Relaxed structures from a DFT study of CCHCH2CHCCH2CH2CHO adsorbed on Ru(0001)

They can include metastable forms and reference structures, such as a clean host or a free molecule. Learned potentials proposed many of the starting structures, and made any amorphous part.

A slab (C8H9ORu64), relaxed in rev-vdW-DF2 with the first 32 atoms held:
82
Lattice="10.8425 0 0 -5.4212 9.3898 0 0 0 22.5" pbc="T T F"
Ru 0 1.565 6
Ru 2.711 1.565 6
Ru 5.421 1.565 6
Ru 8.132 1.565 6
Ru -1.355 3.912 6
Ru 1.355 3.912 6
Ru 4.066 3.912 6
Ru 6.777 3.912 6
Ru -2.711 6.26 6
Ru 0 6.26 6
Ru 2.711 6.26 6
Ru 5.421 6.26 6
Ru -4.066 8.607 6
Ru -1.355 8.607 6
Ru 1.355 8.607 6
Ru 4.066 8.607 6
Ru 1.355 0.783 8.138
Ru 4.066 0.783 8.138
Ru 6.777 0.783 8.138
Ru 9.487 0.783 8.138
Ru 0 3.13 8.138
Ru 2.711 3.13 8.138
Ru 5.421 3.13 8.138
Ru 8.132 3.13 8.138
Ru -1.355 5.477 8.138
Ru 1.355 5.477 8.138
Ru 4.066 5.477 8.138
Ru 6.777 5.477 8.138
Ru -2.711 7.825 8.138
Ru 0 7.825 8.138
Ru 2.711 7.825 8.138
Ru 5.421 7.825 8.138
Ru -1.339 3.912 10.238
Ru 0.011 6.246 10.232
Ru -4.073 8.606 10.247
Ru 0.002 1.553 10.275
Ru 2.722 1.558 10.273
Ru 5.423 1.558 10.26
Ru 8.132 1.551 10.272
Ru 1.357 3.912 10.276
Ru 4.064 3.911 10.279
Ru 6.789 3.912 10.266
Ru -2.698 6.241 10.276
Ru 2.713 6.252 10.286
Ru 5.429 6.252 10.25
Ru -1.349 8.606 10.262
Ru 1.364 8.597 10.263
Ru 4.068 8.607 10.272
Ru 1.366 0.788 12.327
Ru 4.041 0.791 12.328
Ru 9.524 0.77 12.324
Ru -0.002 3.088 12.321
Ru 2.685 3.135 12.339
Ru 4.052 5.484 12.335
Ru 2.749 7.817 12.321
Ru 5.403 7.829 12.323
Ru -0.011 7.856 12.349
Ru 6.777 0.763 12.356
Ru 8.1 3.095 12.364
Ru 5.435 3.157 12.365
Ru 1.411 5.451 12.423
Ru 6.81 5.498 12.397
Ru -2.72 7.862 12.355
Ru -1.424 5.418 12.49
C 0.014 6.209 13.652
C -2.802 5.736 14.083
C 6.996 2.615 14.175
H 5.881 3.036 14.245
O 7.007 1.27 14.313
C -2.684 7.19 14.389
C -0.117 7.301 14.533
H -3.59 7.577 14.895
H 8.884 3.061 15.085
H 0.77 7.667 15.066
C 7.828 3.353 15.231
C -1.445 7.645 15.169
C 7.706 4.869 15.293
H -1.494 8.734 15.335
H 6.675 5.144 15.6
H -2.49 5.204 16.128
H 7.529 2.933 16.211
H -1.471 7.186 16.185

A slab (C8H9ORu64), relaxed in rev-vdW-DF2 with the first 32 atoms held:
82
Lattice="10.8425 0 0 -5.4212 9.3898 0 0 0 22.5" pbc="T T F"
Ru 0 1.565 6
Ru 2.711 1.565 6
Ru 5.421 1.565 6
Ru 8.132 1.565 6
Ru -1.355 3.912 6
Ru 1.355 3.912 6
Ru 4.066 3.912 6
Ru 6.777 3.912 6
Ru -2.711 6.26 6
Ru 0 6.26 6
Ru 2.711 6.26 6
Ru 5.421 6.26 6
Ru -4.066 8.607 6
Ru -1.355 8.607 6
Ru 1.355 8.607 6
Ru 4.066 8.607 6
Ru 1.355 0.783 8.138
Ru 4.066 0.783 8.138
Ru 6.777 0.783 8.138
Ru 9.487 0.783 8.138
Ru 0 3.13 8.138
Ru 2.711 3.13 8.138
Ru 5.421 3.13 8.138
Ru 8.132 3.13 8.138
Ru -1.355 5.477 8.138
Ru 1.355 5.477 8.138
Ru 4.066 5.477 8.138
Ru 6.777 5.477 8.138
Ru -2.711 7.825 8.138
Ru 0 7.825 8.138
Ru 2.711 7.825 8.138
Ru 5.421 7.825 8.138
Ru 8.143 1.563 10.247
Ru 4.083 3.899 10.243
Ru 4.07 8.595 10.237
Ru 0.015 1.571 10.259
Ru 2.729 1.569 10.287
Ru 5.421 1.575 10.25
Ru -1.343 3.92 10.275
Ru 1.356 3.895 10.277
Ru 6.768 3.901 10.288
Ru -2.711 6.256 10.276
Ru -0.005 6.264 10.283
Ru 2.727 6.265 10.267
Ru 5.423 6.26 10.274
Ru -4.071 8.607 10.273
Ru -1.351 8.597 10.273
Ru 1.361 8.589 10.253
Ru 1.383 0.814 12.321
Ru 9.524 0.825 12.337
Ru 0.006 3.131 12.329
Ru 8.158 3.118 12.347
Ru 4.03 5.423 12.331
Ru -1.364 5.489 12.331
Ru 1.322 5.508 12.312
Ru 6.78 5.511 12.335
Ru -2.75 7.816 12.333
Ru 0.018 7.812 12.326
Ru 4.041 0.74 12.351
Ru 6.783 0.783 12.361
Ru 2.692 3.168 12.375
Ru 2.638 7.806 12.392
Ru 5.466 7.793 12.411
Ru 5.435 3.133 12.569
C 4.027 8.572 13.617
C 5.977 1.748 14.015
O 3.344 4.381 14.045
H 7.925 2.727 14.243
C 7.382 1.71 14.253
H 4.026 0.766 14.402
C 9.433 0.263 14.532
C 4.536 3.766 14.462
C 4.866 1.319 14.93
H 5.215 4.538 14.868
H 10.363 0.504 15.058
C 8.147 0.772 15.183
H 2.076 9.307 15.434
C 4.295 2.632 15.478
H 5.193 0.604 15.706
H 3.216 2.558 15.689
H 8.397 1.298 16.121
H 4.805 2.888 16.422

A slab (C8H9ORu64), relaxed in rev-vdW-DF2 with the first 32 atoms held:
82
Lattice="10.8425 0 0 -5.4212 9.3898 0 0 0 22.5" pbc="T T F"
Ru 0 1.565 6
Ru 2.711 1.565 6
Ru 5.421 1.565 6
Ru 8.132 1.565 6
Ru -1.355 3.912 6
Ru 1.355 3.912 6
Ru 4.066 3.912 6
Ru 6.777 3.912 6
Ru -2.711 6.26 6
Ru 0 6.26 6
Ru 2.711 6.26 6
Ru 5.421 6.26 6
Ru -4.066 8.607 6
Ru -1.355 8.607 6
Ru 1.355 8.607 6
Ru 4.066 8.607 6
Ru 1.355 0.783 8.138
Ru 4.066 0.783 8.138
Ru 6.777 0.783 8.138
Ru 9.487 0.783 8.138
Ru 0 3.13 8.138
Ru 2.711 3.13 8.138
Ru 5.421 3.13 8.138
Ru 8.132 3.13 8.138
Ru -1.355 5.477 8.138
Ru 1.355 5.477 8.138
Ru 4.066 5.477 8.138
Ru 6.777 5.477 8.138
Ru -2.711 7.825 8.138
Ru 0 7.825 8.138
Ru 2.711 7.825 8.138
Ru 5.421 7.825 8.138
Ru 4.074 3.906 10.247
Ru -2.728 6.251 10.232
Ru -1.362 8.59 10.245
Ru 1.365 8.614 10.245
Ru 0.004 1.564 10.274
Ru 2.73 1.553 10.28
Ru 5.421 1.554 10.271
Ru 8.14 1.557 10.271
Ru -1.344 3.89 10.268
Ru 1.357 3.907 10.268
Ru 6.788 3.919 10.281
Ru 0.006 6.258 10.266
Ru 2.712 6.258 10.267
Ru 5.436 6.259 10.259
Ru -4.053 8.605 10.27
Ru 4.068 8.612 10.264
Ru 1.321 0.782 12.33
Ru 6.814 0.776 12.325
Ru 9.486 0.781 12.332
Ru 0 3.117 12.323
Ru 8.137 3.085 12.322
Ru 2.763 3.166 12.347
Ru -1.304 5.433 12.344
Ru 1.376 5.487 12.324
Ru 4.092 5.526 12.314
Ru 2.716 7.827 12.319
Ru 5.395 7.855 12.326
Ru 5.385 3.154 12.367
Ru 6.75 5.466 12.412
Ru 0.039 7.813 12.352
Ru 4.057 0.769 12.549
Ru -2.709 7.864 12.483
C -2.728 6.223 13.66
O 4.06 3.155 14.073
C -1.756 8.729 14.112
C 4.037 1.808 14.44
C -0.51 7.973 14.403
C -1.732 5.745 14.535
H 1.896 1.676 14.65
H 0.24 8.593 14.931
H 4.971 1.549 14.978
H -1.907 4.798 15.06
C 2.805 1.381 15.218
C -0.718 6.668 15.17
H 0.243 6.139 15.286
C -2.521 9.251 15.339
H -3.515 8.784 15.423
H 2.743 1.891 16.198
H -1.059 6.906 16.204
H -1.958 8.98 16.25

A slab (C8H9ORu64), relaxed in rev-vdW-DF2 with the first 32 atoms held:
82
Lattice="10.8425 0 0 -5.4212 9.3898 0 0 0 22.5" pbc="T T F"
Ru 0 1.565 6
Ru 2.711 1.565 6
Ru 5.421 1.565 6
Ru 8.132 1.565 6
Ru -1.355 3.912 6
Ru 1.355 3.912 6
Ru 4.066 3.912 6
Ru 6.777 3.912 6
Ru -2.711 6.26 6
Ru 0 6.26 6
Ru 2.711 6.26 6
Ru 5.421 6.26 6
Ru -4.066 8.607 6
Ru -1.355 8.607 6
Ru 1.355 8.607 6
Ru 4.066 8.607 6
Ru 1.355 0.783 8.138
Ru 4.066 0.783 8.138
Ru 6.777 0.783 8.138
Ru 9.487 0.783 8.138
Ru 0 3.13 8.138
Ru 2.711 3.13 8.138
Ru 5.421 3.13 8.138
Ru 8.132 3.13 8.138
Ru -1.355 5.477 8.138
Ru 1.355 5.477 8.138
Ru 4.066 5.477 8.138
Ru 6.777 5.477 8.138
Ru -2.711 7.825 8.138
Ru 0 7.825 8.138
Ru 2.711 7.825 8.138
Ru 5.421 7.825 8.138
Ru 0.018 1.56 10.273
Ru 2.716 1.567 10.259
Ru 5.412 1.557 10.269
Ru 8.146 1.569 10.259
Ru -1.353 3.909 10.251
Ru 1.365 3.91 10.272
Ru 4.069 3.907 10.266
Ru 6.777 3.913 10.265
Ru -2.704 6.263 10.257
Ru 0.01 6.261 10.264
Ru 2.706 6.254 10.278
Ru 5.426 6.263 10.26
Ru -4.064 8.617 10.264
Ru -1.32 8.594 10.282
Ru 1.356 8.588 10.254
Ru 4.07 8.603 10.269
Ru 1.344 0.806 12.321
Ru 9.531 0.81 12.315
Ru 6.809 0.872 12.333
Ru -0.001 3.099 12.306
Ru 8.133 3.143 12.31
Ru 2.714 3.153 12.326
Ru 5.416 3.163 12.325
Ru -1.389 5.425 12.348
Ru 4.075 5.488 12.333
Ru 6.75 5.453 12.315
Ru 5.394 7.833 12.317
Ru 4.061 0.82 12.407
Ru 1.345 5.462 12.38
Ru -2.734 7.808 12.369
Ru 2.8 7.836 12.406
Ru 0.029 7.797 12.644
C 1.527 8.718 13.67
C -1.308 8.615 13.993
O 0.489 6.258 14.121
H -3.188 7.252 14.088
C -0.753 5.628 14.368
C 6.892 0.442 14.53
C 4.328 0.547 14.542
C -2.282 7.698 14.703
H -0.557 4.63 14.804
H 7.824 0.76 15.015
H 3.474 0.929 15.125
C 5.636 0.919 15.212
H 5.689 2.016 15.333
C -1.626 6.445 15.308
H -2.834 8.269 15.47
H -2.42 5.784 15.694
H 5.614 0.505 16.247
H -1.008 6.763 16.17

A slab (C8H9ORu64), relaxed in rev-vdW-DF2 with the first 32 atoms held:
82
Lattice="10.8425 0 0 -5.4212 9.3898 0 0 0 22.5" pbc="T T F"
Ru 0 1.565 6
Ru 2.711 1.565 6
Ru 5.421 1.565 6
Ru 8.132 1.565 6
Ru -1.355 3.912 6
Ru 1.355 3.912 6
Ru 4.066 3.912 6
Ru 6.777 3.912 6
Ru -2.711 6.26 6
Ru 0 6.26 6
Ru 2.711 6.26 6
Ru 5.421 6.26 6
Ru -4.066 8.607 6
Ru -1.355 8.607 6
Ru 1.355 8.607 6
Ru 4.066 8.607 6
Ru 1.355 0.783 8.138
Ru 4.066 0.783 8.138
Ru 6.777 0.783 8.138
Ru 9.487 0.783 8.138
Ru 0 3.13 8.138
Ru 2.711 3.13 8.138
Ru 5.421 3.13 8.138
Ru 8.132 3.13 8.138
Ru -1.355 5.477 8.138
Ru 1.355 5.477 8.138
Ru 4.066 5.477 8.138
Ru 6.777 5.477 8.138
Ru -2.711 7.825 8.138
Ru 0 7.825 8.138
Ru 2.711 7.825 8.138
Ru 5.421 7.825 8.138
Ru 0.014 6.245 10.229
Ru 5.427 6.252 10.245
Ru -4.066 8.602 10.25
Ru 8.134 1.547 10.273
Ru 0.002 1.55 10.269
Ru 2.725 1.554 10.271
Ru 5.428 1.561 10.264
Ru -1.337 3.906 10.266
Ru 1.353 3.909 10.28
Ru 4.069 3.913 10.273
Ru 6.777 3.911 10.271
Ru -2.701 6.242 10.263
Ru 2.712 6.251 10.285
Ru -1.348 8.602 10.259
Ru 1.367 8.601 10.268
Ru 4.071 8.608 10.273
Ru 9.534 0.741 12.317
Ru 1.362 0.783 12.323
Ru 4.041 0.786 12.324
Ru 0.04 3.076 12.325
Ru 2.705 3.135 12.331
Ru 4.056 5.48 12.332
Ru 2.751 7.821 12.321
Ru 5.412 7.825 12.318
Ru -0.011 7.852 12.347
Ru 6.77 0.756 12.359
Ru 8.142 3.097 12.409
Ru 5.408 3.152 12.367
Ru 1.414 5.45 12.422
Ru 6.815 5.493 12.378
Ru -2.72 7.85 12.363
Ru -1.415 5.44 12.454
C 0.012 6.211 13.646
H 8.967 3.139 14.081
C -2.787 5.702 14.05
C 6.806 2.497 14.184
H 5.801 3.06 14.333
O 6.75 1.182 14.376
C -2.707 7.142 14.404
C -0.137 7.289 14.539
C 7.986 3.221 14.776
H -3.619 7.51 14.91
H 0.743 7.667 15.074
C 7.893 4.692 15.176
C -1.47 7.608 15.183
H -1.533 8.695 15.358
H 8.375 2.574 15.582
H 6.931 4.882 15.692
H -2.159 4.881 15.93
H -1.484 7.139 16.195
